Relaxed structures from a DFT study of a Si vacancy near the interface of SiO2 on Si0.75Ge0.25(001) strained to Si

They can include metastable forms and reference structures, such as a clean host or a free molecule. Learned potentials proposed many of the starting structures, and made any amorphous part.

A periodic cell (Ge20H6O69Si112, charge +1, net moment 1 μB), relaxed in r2SCAN:
207
Lattice="10.8886 0 0 0 10.8886 0 0.5327 0.1803 30.2467" pbc="T T T"
O 2.761 8.197 0.162
H 1.651 2.554 0.252
O 8.276 2.708 0.253
Si 4.341 4.095 0.634
Si 1.618 7.091 0.602
Si 3.867 9.344 0.61
Si 7.436 7.459 0.704
Si 7.218 1.552 0.765
Si 9.155 9.171 0.789
Si 1.138 1.353 0.941
Si 9.384 3.768 0.873
Si 2.748 5.378 1.87
Si 8.294 5.586 1.913
Si 5.532 8.203 1.893
Si 2.777 0.055 2.007
Si 0.078 8.202 1.995
Si 5.641 2.734 2.075
Si 8.241 10.879 2.178
Si 10.652 2.586 2.437
Si 6.811 4.335 3.224
Si 4.171 6.769 3.213
Si 1.427 4.03 3.344
Si 4.195 1.38 3.36
Si 9.675 6.804 3.386
Si 6.793 9.506 3.388
Si 1.437 9.561 3.36
Si 9.242 1.317 3.864
Si 2.854 2.749 4.714
Si 2.875 8.185 4.679
Si 8.288 8.194 4.704
Ge 5.564 0.037 4.793
Ge 0.118 5.409 4.773
Ge 5.524 5.491 4.792
Ge 10.951 10.844 4.858
Ge 7.293 1.431 5.844
Si 4.223 4.04 6.133
Ge 1.574 6.802 6.13
Si 4.192 9.516 6.139
Ge 1.516 1.379 6.154
Si 9.666 4.061 6.185
Ge 6.971 6.858 6.166
Si 9.649 9.422 6.207
Si 5.767 2.737 7.358
Si 0.136 2.727 7.548
Si 2.916 5.415 7.538
Si 8.331 5.428 7.518
Si 0.18 8.126 7.539
Si 5.566 8.206 7.533
Si 2.881 10.878 7.52
Si 8.357 10.887 7.5
Si 4.325 1.387 8.749
Si 9.675 1.358 8.905
Si 1.551 4.058 8.882
Si 6.998 4.064 8.868
Si 4.237 6.82 8.899
Si 9.703 6.782 8.876
Si 1.526 9.513 8.883
Si 6.953 9.558 8.863
Si 2.985 2.73 10.193
Si 8.342 8.175 10.189
Ge 5.569 10.919 10.243
Si 8.34 2.735 10.281
Ge 5.612 5.421 10.263
Ge 11.047 5.391 10.269
Si 2.888 8.191 10.271
Ge 11.042 10.857 10.286
Ge 1.616 1.37 11.628
Si 9.637 9.472 11.631
Ge 6.928 1.414 11.693
Si 4.26 4.06 11.671
Si 9.697 4.053 11.693
Ge 1.548 6.788 11.67
Ge 7.022 6.829 11.66
Si 4.21 9.568 11.66
Si 11.107 2.711 13.013
Si 10.97 8.103 13
Si 5.601 8.231 12.972
Si 8.263 10.819 12.973
Si 2.952 5.423 13.052
Si 8.375 5.432 13.077
Si 2.905 10.902 13.115
Si 5.572 2.781 13.151
Si 9.661 1.283 14.219
Si 1.459 9.434 14.298
Si 1.597 4.052 14.395
Si 4.31 6.883 14.352
Si 6.919 9.521 14.415
Si 7.013 4.138 14.486
Si 9.678 6.799 14.491
Si 4.22 1.417 14.551
Si 10.934 10.749 15.575
Si 8.421 2.649 15.667
Si 2.841 8.154 15.679
Ge 11.126 5.407 15.798
Ge 5.805 5.74 15.834
Si 8.297 8.21 15.803
Si 3.058 2.967 15.943
Ge 5.615 10.911 15.89
O 1.096 0.892 16.296
Si 10.106 3.62 16.965
Si 7.337 1.167 17.129
Si 4.241 4.602 17.076
Si 1.843 6.576 17.109
Si 3.985 9.611 17.075
Si 9.449 9.753 17.084
Si 0.834 2.007 17.445
O 2.344 2.624 17.439
Ge 6.96 7.182 17.509
O 3.059 5.609 17.631
O 8.405 10.91 17.63
H 3.047 10.545 17.757
O 5.054 3.992 18.344
H 9.649 4.004 18.311
O 6.844 2.03 18.421
O 1.128 7.215 18.422
O 10.026 8.971 18.404
Si 5.348 8.57 18.615
O 11.216 1.218 18.763
Si 6.354 3.414 19.106
O 7.579 4.483 19.161
O 9.616 6.43 19.197
Si 10.662 7.681 19.166
Si 8.037 6.036 19.395
O 5.929 9.873 19.447
O 4.758 7.544 19.761
Si 10.93 1.26 20.354
O 5.872 3.103 20.599
O 9.339 1.206 20.718
O 11.076 8.158 20.654
O 0.68 2.636 20.878
Si 5.632 10.432 20.948
O 4.635 0.811 21.012
O 7.764 6.347 20.98
O 0.708 10.803 20.977
O 3.269 3.023 21.201
Si 4.566 7.686 21.372
Si 4.713 2.37 21.45
Si 10.937 9.46 21.607
O 7.035 10.924 21.554
O 1.581 4.995 21.655
O 3.045 7.283 21.737
Si 8.594 0.267 21.825
Si 1.793 3.374 21.778
O 4.935 9.217 21.774
O 9.349 9.723 21.828
O 5.528 6.691 22.197
Si 7.024 6.129 22.413
Si 2.327 6.099 22.574
O 6.988 4.569 22.869
O 5.186 2.565 22.99
O 0.764 9.189 23.021
O 8.731 0.953 23.275
O 1.554 2.812 23.272
O 3.462 5.261 23.373
O 7.708 6.976 23.616
O 1.349 6.731 23.689
Si 6.194 3.521 23.826
H 2.012 3.207 24.02
Si 0.654 8.096 24.201
O 10.014 7.761 24.519
Si 8.064 1.207 24.714
O 7.191 2.567 24.664
O 5.344 4.383 24.909
Si 3.913 5.123 24.907
Si 8.573 7.24 24.956
O 7.148 10.81 25.143
O 1.336 8.674 25.533
O 2.76 4.191 25.581
O 4.013 6.575 25.596
O 9.284 1.431 25.752
O 8.712 5.847 25.792
O 7.935 8.386 25.919
O 5.411 8.832 25.961
Si 6.852 9.569 26.149
H 2.827 10.639 26.106
O 0.713 2.709 26.349
Si 4.507 7.678 26.671
Si 2.132 9.483 26.68
Si 10.117 2.255 26.849
Si 1.984 3.568 26.849
O 9.312 3.617 27.217
Si 8.91 5.189 27.254
O 3.221 8.432 27.308
O 3.017 2.604 27.641
O 5.169 4.174 27.676
O 6.886 10.201 27.654
O 1.546 4.782 27.818
O 5.352 6.857 27.802
O 1.101 10.016 27.819
O 5.331 1.472 27.969
O 10.089 6.001 28.045
O 10.324 1.241 28.103
O 7.521 5.33 28.065
Si 4.488 2.817 28.265
Si 5.944 5.449 28.339
Si 6.103 0.249 28.711
Si 0.526 5.499 28.835
Si 11.054 10.872 28.817
O 1.333 6.716 29.538
H 7.738 7.368 29.513
O 9.962 9.869 29.492
O 5.03 10.223 29.52
O 7.163 0.925 29.728
O 4.367 3.081 29.868
O 10.941 4.412 29.94
O 5.701 5.354 29.954
O 1.033 0.538 30.062

A periodic cell (Ge20H6O69Si112, charge +1, net moment 1 μB), relaxed in r2SCAN:
207
Lattice="10.8886 0 0 0 10.8886 0 0.5327 0.1803 30.2467" pbc="T T T"
O 2.816 8.137 0.16
O 8.344 2.673 0.267
H 1.491 2.592 0.462
Si 4.335 4.034 0.631
Si 1.668 7.028 0.604
Si 3.921 9.292 0.584
Si 7.478 7.347 0.687
Si 9.176 9.079 0.703
Si 7.278 1.52 0.78
Si 1.075 1.297 1.04
Si 9.444 3.661 0.991
Si 2.754 5.314 1.875
Si 0.113 8.169 1.946
Si 5.596 8.177 1.899
Si 2.822 0.023 1.979
Si 5.679 2.729 2.034
Si 8.332 5.525 1.968
Si 8.387 10.797 2.094
Si 10.515 2.297 2.769
Si 4.193 6.745 3.197
Si 4.223 1.388 3.322
Si 1.393 3.961 3.349
Si 7.003 4.155 3.331
Si 1.479 9.535 3.3
Si 9.716 6.805 3.371
Si 6.888 9.536 3.358
Ge 0.099 0.131 4.581
Si 8.549 2.83 4.553
Si 2.914 8.181 4.644
Ge 5.577 0.032 4.742
Si 2.902 2.772 4.702
Ge 5.563 5.477 4.718
Si 8.323 8.206 4.68
Ge 0.19 5.452 4.763
Ge 7.112 1.445 5.986
Si 9.65 9.607 6.036
Ge 1.524 1.408 6.088
Si 4.237 4.099 6.114
Si 9.711 4.101 6.14
Ge 1.596 6.862 6.112
Ge 6.979 6.86 6.112
Si 4.212 9.525 6.095
Si 5.672 2.778 7.424
Si 0.168 8.251 7.425
Si 0.166 2.753 7.521
Si 2.919 5.462 7.519
Si 8.329 5.455 7.488
Si 5.579 8.215 7.5
Si 2.876 10.879 7.477
Si 8.347 10.928 7.478
Si 4.262 1.415 8.759
Si 9.698 6.86 8.786
Si 1.518 9.543 8.848
Si 6.963 9.573 8.83
Si 9.679 1.397 8.874
Si 1.557 4.094 8.856
Si 6.993 4.099 8.857
Si 4.245 6.853 8.881
Si 2.952 2.76 10.202
Ge 11.043 5.459 10.207
Si 2.884 8.22 10.245
Si 8.337 8.197 10.163
Ge 5.561 10.939 10.209
Si 8.339 2.766 10.258
Ge 5.614 5.455 10.257
Ge 11.036 10.89 10.259
Ge 1.594 1.397 11.623
Si 9.696 4.106 11.648
Ge 1.547 6.817 11.643
Ge 7.024 6.86 11.647
Si 9.635 9.497 11.604
Si 4.207 9.596 11.635
Ge 6.922 1.437 11.663
Si 4.259 4.085 11.655
Si 8.256 10.841 12.949
Si 11.088 2.752 12.988
Si 2.948 5.45 13.032
Si 10.968 8.13 12.978
Si 5.597 8.26 12.955
Si 5.571 2.801 13.132
Si 8.374 5.458 13.057
Si 2.9 10.928 13.096
Si 9.648 1.317 14.196
Si 4.307 6.908 14.334
Si 1.457 9.458 14.279
Si 1.592 4.076 14.372
Si 6.915 9.545 14.401
Si 4.219 1.436 14.535
Si 7.013 4.159 14.466
Si 9.678 6.823 14.471
Si 10.926 10.777 15.55
Si 8.411 2.669 15.657
Si 2.836 8.176 15.663
Ge 11.123 5.427 15.78
Ge 5.806 5.761 15.814
Si 8.294 8.229 15.788
Si 3.053 2.989 15.92
Ge 5.609 10.928 15.884
O 1.088 0.916 16.276
Si 10.102 3.64 16.949
Si 7.332 1.185 17.121
Si 4.241 4.621 17.053
Si 1.842 6.593 17.09
Si 3.983 9.618 17.071
Si 9.448 9.773 17.066
Si 0.832 2.028 17.43
O 2.341 2.647 17.416
Ge 6.968 7.19 17.499
O 3.062 5.63 17.611
O 8.405 10.929 17.615
H 3.045 10.55 17.756
O 5.057 4.008 18.319
H 9.648 4.029 18.296
O 6.84 2.042 18.417
O 1.126 7.227 18.404
O 10.03 8.988 18.384
Si 5.353 8.569 18.606
O 0.339 1.237 18.751
Si 6.347 3.429 19.095
O 7.577 4.495 19.156
O 9.615 6.451 19.197
Si 10.665 7.7 19.153
Si 8.04 6.045 19.403
O 5.934 9.877 19.43
O 4.792 7.537 19.764
Si 10.933 1.276 20.341
O 5.852 3.125 20.586
O 11.091 8.179 20.636
O 9.34 1.213 20.693
O 0.67 2.656 20.869
Si 5.635 10.441 20.927
O 4.635 0.817 20.978
O 7.782 6.328 20.997
O 0.713 10.822 20.972
O 3.258 3.022 21.204
Si 4.706 2.371 21.435
Si 4.595 7.688 21.375
O 7.038 10.935 21.53
Si 10.945 9.474 21.596
O 1.583 5.007 21.667
O 3.077 7.272 21.735
Si 8.597 0.274 21.8
Si 1.784 3.384 21.779
O 4.943 9.229 21.761
O 9.354 9.73 21.807
O 5.562 6.715 22.222
Si 7.043 6.112 22.434
Si 2.351 6.1 22.582
O 6.973 4.549 22.875
O 5.188 2.537 22.975
O 0.769 9.198 23.011
O 8.735 0.958 23.25
O 1.535 2.815 23.268
O 3.471 5.239 23.377
O 1.398 6.757 23.704
O 7.747 6.916 23.655
Si 6.186 3.49 23.826
H 1.972 3.219 24.023
Si 0.681 8.115 24.202
O 10.046 7.752 24.516
Si 8.067 1.179 24.694
O 7.188 2.536 24.661
O 5.328 4.329 24.919
Si 3.912 5.098 24.915
Si 8.622 7.212 24.985
O 7.163 10.771 25.109
O 1.346 8.715 25.535
O 2.735 4.205 25.602
O 4.046 6.555 25.586
O 9.288 1.385 25.732
O 8.804 5.846 25.856
O 7.975 8.366 25.93
O 5.45 8.803 25.971
Si 6.888 9.547 26.142
H 2.919 10.619 26.082
O 0.722 2.65 26.314
Si 4.539 7.649 26.67
Si 2.194 9.491 26.671
Si 10.128 2.203 26.827
Si 1.987 3.499 26.846
O 9.324 3.559 27.208
Si 8.931 5.129 27.299
O 3.25 8.406 27.295
O 3.043 2.514 27.579
O 6.941 10.203 27.635
O 5.147 4.136 27.678
O 5.371 6.819 27.801
O 1.215 10.062 27.837
O 1.527 4.639 27.889
O 5.377 1.457 28.018
O 10.336 1.195 28.082
O 7.512 5.256 28.054
O 10.086 5.869 28.191
Si 4.478 2.774 28.27
Si 5.939 5.4 28.338
Si 6.162 0.22 28.719
Si 11.086 10.848 28.809
Si 0.556 5.384 28.932
O 10.024 9.773 29.411
O 1.385 6.634 29.544
H 7.717 7.266 29.507
O 5.092 10.162 29.496
O 7.234 0.869 29.748
O 4.274 3.057 29.86
O 5.688 5.304 29.949
O 0.975 0.557 30.102
O 11.049 4.333 30.113

A periodic cell (Ge20H6O69Si112, charge +2), relaxed in r2SCAN:
207
Lattice="10.8886 0 0 0 10.8886 0 0.5327 0.1803 30.2467" pbc="T T T"
O 8.312 2.751 0.247
O 2.816 8.243 0.206
Si 4.371 4.13 0.625
Si 1.652 7.138 0.596
Si 7.233 1.604 0.739
Si 3.921 9.382 0.664
Si 1.246 1.354 0.798
Si 9.406 3.834 0.827
Si 7.4 7.498 0.79
Si 9.148 9.152 0.752
Si 2.805 5.45 1.85
Si 8.292 5.614 1.913
Si 2.832 0.104 2.035
Si 5.655 2.782 2.036
Si 0.094 8.239 1.975
Si 5.561 8.332 2.064
Si 8.249 10.87 2.083
Si 10.824 2.674 2.278
Si 1.487 4.104 3.318
Si 6.965 4.212 3.31
Si 4.21 6.802 3.273
Si 4.268 1.441 3.401
Si 9.679 6.843 3.358
Si 1.496 9.561 3.354
Si 9.602 1.147 3.543
Si 6.853 9.707 3.56
Ge 8.471 2.896 4.607
Si 2.852 2.781 4.696
Ge 0.153 5.472 4.744
Ge 5.538 5.456 4.744
Si 2.926 8.22 4.671
Si 8.284 8.205 4.72
Ge 0.167 10.793 4.882
Ge 5.649 0.313 5.089
Si 4.217 4.033 6.116
Ge 6.951 6.834 6.144
Ge 1.58 6.853 6.122
Ge 1.545 1.396 6.159
Si 9.72 4.102 6.215
Si 9.626 9.447 6.186
Si 4.225 9.569 6.161
Si 5.573 2.518 7.341
Si 2.893 5.408 7.543
Si 8.287 5.406 7.519
Si 5.54 8.171 7.527
Si 2.828 10.835 7.544
Si 0.146 2.708 7.558
Si 11.016 8.11 7.569
Si 8.351 10.772 7.627
Si 4.207 1.32 8.835
Si 6.95 3.924 8.767
Si 9.632 1.366 8.9
Si 1.53 4.046 8.893
Si 9.647 6.746 8.888
Si 4.211 6.793 8.901
Si 1.478 9.473 8.9
Si 6.893 9.496 8.912
Si 2.91 2.71 10.248
Ge 5.577 5.328 10.21
Si 8.31 8.117 10.23
Si 8.287 2.705 10.287
Ge 11.013 5.368 10.283
Si 2.858 8.156 10.289
Ge 10.99 10.809 10.296
Ge 5.518 10.877 10.289
Ge 1.54 1.345 11.656
Ge 6.887 1.384 11.708
Si 4.228 4.029 11.681
Si 9.649 4.029 11.697
Ge 6.967 6.749 11.654
Ge 1.513 6.762 11.683
Si 9.587 9.442 11.652
Si 4.163 9.524 11.693
Si 11.044 2.685 13.038
Si 10.937 8.075 13.018
Si 5.558 8.169 12.979
Si 8.217 10.791 12.991
Si 2.918 5.396 13.065
Si 8.334 5.393 13.093
Si 2.851 10.868 13.132
Si 5.536 2.754 13.167
Si 9.607 1.255 14.244
Si 1.417 9.405 14.323
Si 1.557 4.025 14.403
Si 4.27 6.846 14.378
Si 6.881 9.475 14.418
Si 6.968 4.11 14.512
Si 9.638 6.77 14.499
Si 4.177 1.393 14.558
Si 10.893 10.726 15.595
Si 8.382 2.628 15.691
Si 2.811 8.131 15.7
Ge 11.091 5.382 15.809
Si 8.265 8.182 15.813
Ge 5.772 5.718 15.861
Ge 5.575 10.875 15.886
Si 3.023 2.944 15.954
O 1.059 0.879 16.291
Si 10.073 3.596 16.982
Si 7.294 1.141 17.144
Si 4.205 4.576 17.1
Si 1.808 6.555 17.126
Si 3.954 9.592 17.095
Si 9.412 9.729 17.105
O 2.312 2.599 17.445
Si 0.802 1.981 17.458
Ge 6.933 7.165 17.525
O 3.019 5.582 17.642
O 8.356 10.88 17.635
H 3.012 10.536 17.756
H 9.623 3.986 18.328
O 6.795 2.004 18.427
O 5.013 3.964 18.365
O 1.095 7.204 18.429
O 9.985 8.946 18.42
Si 5.331 8.565 18.635
O 11.185 1.185 18.766
Si 6.32 3.391 19.123
O 7.546 4.462 19.15
O 9.591 6.402 19.191
Si 10.63 7.659 19.185
Si 8.014 6.009 19.404
O 5.919 9.866 19.46
O 4.745 7.529 19.766
Si 10.922 1.233 20.365
O 5.86 3.088 20.62
O 9.333 1.183 20.733
O 11.043 8.134 20.669
O 0.685 2.609 20.87
O 4.637 0.793 21.037
O 7.75 6.328 20.981
Si 5.633 10.416 20.972
O 0.704 10.773 20.976
O 3.266 2.998 21.23
Si 4.554 7.668 21.382
Si 4.71 2.35 21.482
O 1.576 4.975 21.644
Si 10.934 9.439 21.626
O 7.039 10.899 21.578
O 3.029 7.27 21.731
Si 1.783 3.355 21.785
O 4.933 9.195 21.785
Si 8.595 0.256 21.856
O 9.353 9.714 21.872
O 5.516 6.667 22.195
Si 7.013 6.114 22.42
Si 2.321 6.078 22.566
O 6.993 4.554 22.871
O 5.2 2.545 23.015
O 0.785 9.162 23.025
O 8.74 0.966 23.294
O 1.522 2.807 23.28
O 3.47 5.247 23.351
O 7.69 6.973 23.617
O 1.349 6.7 23.691
Si 6.205 3.514 23.842
H 1.981 3.206 24.026
Si 0.657 8.066 24.202
O 10.011 7.742 24.495
Si 8.086 1.221 24.739
O 7.207 2.578 24.692
O 5.351 4.389 24.909
Si 3.924 5.135 24.886
Si 8.571 7.232 24.948
O 7.175 10.822 25.164
O 1.326 8.632 25.546
O 2.765 4.217 25.565
O 4.033 6.593 25.562
O 9.306 1.45 25.782
O 8.707 5.837 25.782
O 7.95 8.384 25.917
O 5.428 8.846 25.954
H 2.818 10.618 26.068
Si 6.873 9.57 26.151
O 0.736 2.737 26.378
Si 4.527 7.682 26.65
Si 2.14 9.463 26.664
Si 2.017 3.597 26.847
Si 10.144 2.274 26.877
O 9.34 3.638 27.255
Si 8.946 5.215 27.251
O 3.242 8.429 27.299
O 3.067 2.635 27.617
O 5.262 4.169 27.676
O 6.905 10.193 27.664
O 1.612 4.818 27.824
O 5.378 6.856 27.774
O 1.121 10.006 27.814
O 5.341 1.466 27.991
O 10.149 6.054 27.985
O 10.373 1.254 28.132
O 7.584 5.389 28.106
Si 4.532 2.837 28.258
Si 5.996 5.47 28.334
Si 6.145 0.258 28.716
Si 0.575 5.566 28.796
Si 11.061 10.841 28.809
O 1.379 6.778 29.519
O 9.95 9.835 29.451
H 7.527 7.483 29.625
O 5.113 10.236 29.584
O 7.225 0.965 29.693
O 4.379 3.127 29.856
O 10.956 4.497 29.905
O 5.729 5.392 29.95
O 1.02 0.432 30.116
H 2.243 2.625 30.176

A periodic cell (Ge20H6O69Si112, charge +2), relaxed in r2SCAN:
207
Lattice="10.8886 0 0 0 10.8886 0 0.5327 0.1803 30.2467" pbc="T T T"
H 1.656 2.553 0.229
O 8.279 2.714 0.248
O 2.766 8.201 0.162
Si 4.343 4.104 0.619
Si 1.619 7.097 0.587
Si 3.87 9.35 0.6
Si 7.432 7.473 0.692
Si 7.22 1.558 0.753
Si 9.16 9.178 0.778
Si 1.146 1.352 0.921
Si 9.386 3.774 0.861
Si 2.75 5.386 1.86
Si 8.29 5.596 1.895
Si 5.534 8.216 1.892
Si 2.781 0.06 2
Si 0.081 8.208 1.985
Si 5.645 2.742 2.066
Si 8.245 10.888 2.172
Si 10.664 2.59 2.42
Si 6.805 4.355 3.204
Si 4.171 6.775 3.203
Si 4.199 1.39 3.35
Si 1.436 4.029 3.331
Si 1.443 9.562 3.349
Si 9.667 6.813 3.369
Si 6.802 9.517 3.389
Si 9.275 1.312 3.852
Si 2.856 2.752 4.71
Ge 0.116 5.413 4.743
Si 2.878 8.188 4.671
Si 8.291 8.198 4.7
Ge 5.571 0.055 4.785
Ge 5.517 5.491 4.784
Ge 10.959 10.833 4.859
Ge 7.301 1.434 5.868
Ge 1.527 1.373 6.147
Si 4.227 4.034 6.13
Ge 1.579 6.803 6.135
Ge 6.959 6.867 6.15
Si 4.194 9.523 6.132
Si 9.651 9.416 6.208
Si 9.728 4.132 6.256
Si 5.758 2.726 7.368
Si 2.916 5.404 7.535
Si 8.281 5.428 7.522
Si 0.174 8.115 7.54
Si 5.558 8.208 7.527
Si 2.88 10.87 7.522
Si 8.36 10.875 7.505
Si 0.134 2.698 7.555
Si 4.318 1.375 8.757
Si 9.665 1.343 8.917
Si 6.982 4.047 8.883
Si 1.55 4.062 8.887
Si 4.235 6.818 8.896
Si 9.708 6.762 8.875
Si 1.526 9.504 8.883
Si 6.946 9.55 8.862
Si 2.974 2.713 10.193
Si 8.327 8.155 10.183
Ge 5.566 10.907 10.249
Si 8.336 2.724 10.29
Ge 5.6 5.413 10.267
Ge 11.036 5.376 10.28
Si 2.882 8.179 10.272
Ge 11.04 10.843 10.29
Ge 1.609 1.358 11.632
Si 9.634 9.453 11.623
Ge 6.919 1.405 11.697
Si 9.688 4.04 11.704
Si 4.246 4.053 11.668
Ge 1.545 6.781 11.673
Ge 7.014 6.816 11.661
Si 4.205 9.556 11.661
Si 11.102 2.698 13.018
Si 10.959 8.089 13.001
Si 5.595 8.218 12.973
Si 8.255 10.8 12.965
Si 5.561 2.77 13.148
Si 2.945 5.412 13.054
Si 8.365 5.419 13.082
Si 2.899 10.889 13.115
Si 9.653 1.267 14.213
Si 1.454 9.42 14.296
Si 1.591 4.046 14.398
Si 4.305 6.869 14.355
Si 6.912 9.509 14.414
Si 4.213 1.406 14.55
Si 6.999 4.128 14.487
Si 9.667 6.789 14.493
Si 10.926 10.735 15.573
Si 8.411 2.634 15.657
Si 2.836 8.143 15.677
Ge 11.115 5.394 15.799
Ge 5.802 5.733 15.838
Si 8.285 8.196 15.803
Si 3.05 2.954 15.943
Ge 5.607 10.899 15.887
O 1.083 0.887 16.283
Si 10.096 3.606 16.96
Si 7.327 1.159 17.128
Si 4.234 4.591 17.086
Si 1.834 6.568 17.112
Si 3.975 9.603 17.073
Si 9.439 9.742 17.089
Si 0.824 1.993 17.446
O 2.334 2.613 17.433
Ge 6.954 7.175 17.52
O 3.048 5.597 17.626
O 8.397 10.903 17.62
H 3.035 10.545 17.74
O 5.048 3.984 18.349
H 9.621 3.991 18.299
O 6.838 2.027 18.412
O 1.12 7.211 18.418
O 10.017 8.96 18.403
Si 5.337 8.569 18.62
O 11.206 1.198 18.755
Si 6.349 3.405 19.113
O 7.572 4.477 19.159
O 9.612 6.42 19.189
Si 10.656 7.673 19.173
Si 8.037 6.025 19.406
O 5.919 9.874 19.442
O 4.747 7.537 19.754
Si 10.93 1.25 20.352
O 5.871 3.088 20.602
O 9.34 1.198 20.715
O 11.071 8.152 20.655
O 0.687 2.629 20.855
O 4.633 0.801 21.018
O 7.767 6.342 20.983
Si 5.631 10.425 20.952
O 0.711 10.794 20.973
O 3.272 3.017 21.202
Si 4.559 7.675 21.37
Si 4.712 2.36 21.459
O 7.038 10.913 21.546
O 1.579 4.988 21.645
Si 10.94 9.455 21.612
O 3.037 7.277 21.732
Si 8.595 0.263 21.826
Si 1.791 3.368 21.77
O 4.939 9.204 21.77
O 9.353 9.72 21.834
O 5.521 6.673 22.182
Si 7.017 6.121 22.416
Si 2.323 6.09 22.569
O 6.989 4.561 22.865
O 5.189 2.556 22.995
O 0.771 9.181 23.021
O 8.729 0.957 23.272
O 1.541 2.804 23.261
O 3.46 5.253 23.366
O 7.685 6.974 23.621
O 1.346 6.719 23.686
Si 6.196 3.517 23.829
H 1.996 3.197 24.011
Si 0.649 8.083 24.197
O 10.004 7.751 24.495
Si 8.066 1.208 24.713
O 7.195 2.569 24.671
O 5.345 4.383 24.906
Si 3.914 5.123 24.899
Si 8.567 7.237 24.95
O 7.15 10.811 25.141
O 1.317 8.652 25.54
O 2.763 4.193 25.578
O 4.016 6.577 25.585
O 9.286 1.426 25.754
O 8.708 5.845 25.789
O 7.939 8.386 25.918
O 5.413 8.835 25.954
Si 6.855 9.568 26.141
H 2.812 10.63 26.08
O 0.714 2.713 26.346
Si 4.507 7.681 26.658
Si 2.126 9.475 26.667
Si 10.119 2.257 26.844
Si 1.988 3.568 26.843
O 9.313 3.618 27.22
Si 8.91 5.189 27.248
O 3.222 8.433 27.299
O 3.02 2.604 27.639
O 5.172 4.179 27.675
O 6.889 10.198 27.651
O 1.554 4.78 27.819
O 5.353 6.863 27.794
O 1.104 10.014 27.815
O 5.34 1.479 27.969
O 10.09 6.002 28.042
O 10.333 1.25 28.106
O 7.526 5.335 28.071
Si 4.492 2.821 28.257
Si 5.947 5.457 28.328
Si 6.108 0.25 28.7
Si 0.529 5.503 28.823
Si 11.058 10.873 28.805
O 1.334 6.724 29.53
H 7.724 7.387 29.502
O 9.961 9.875 29.486
O 5.032 10.231 29.518
O 7.168 0.919 29.728
O 4.372 3.085 29.865
O 10.951 4.425 29.944
O 5.7 5.368 29.949
O 1.034 0.525 30.064
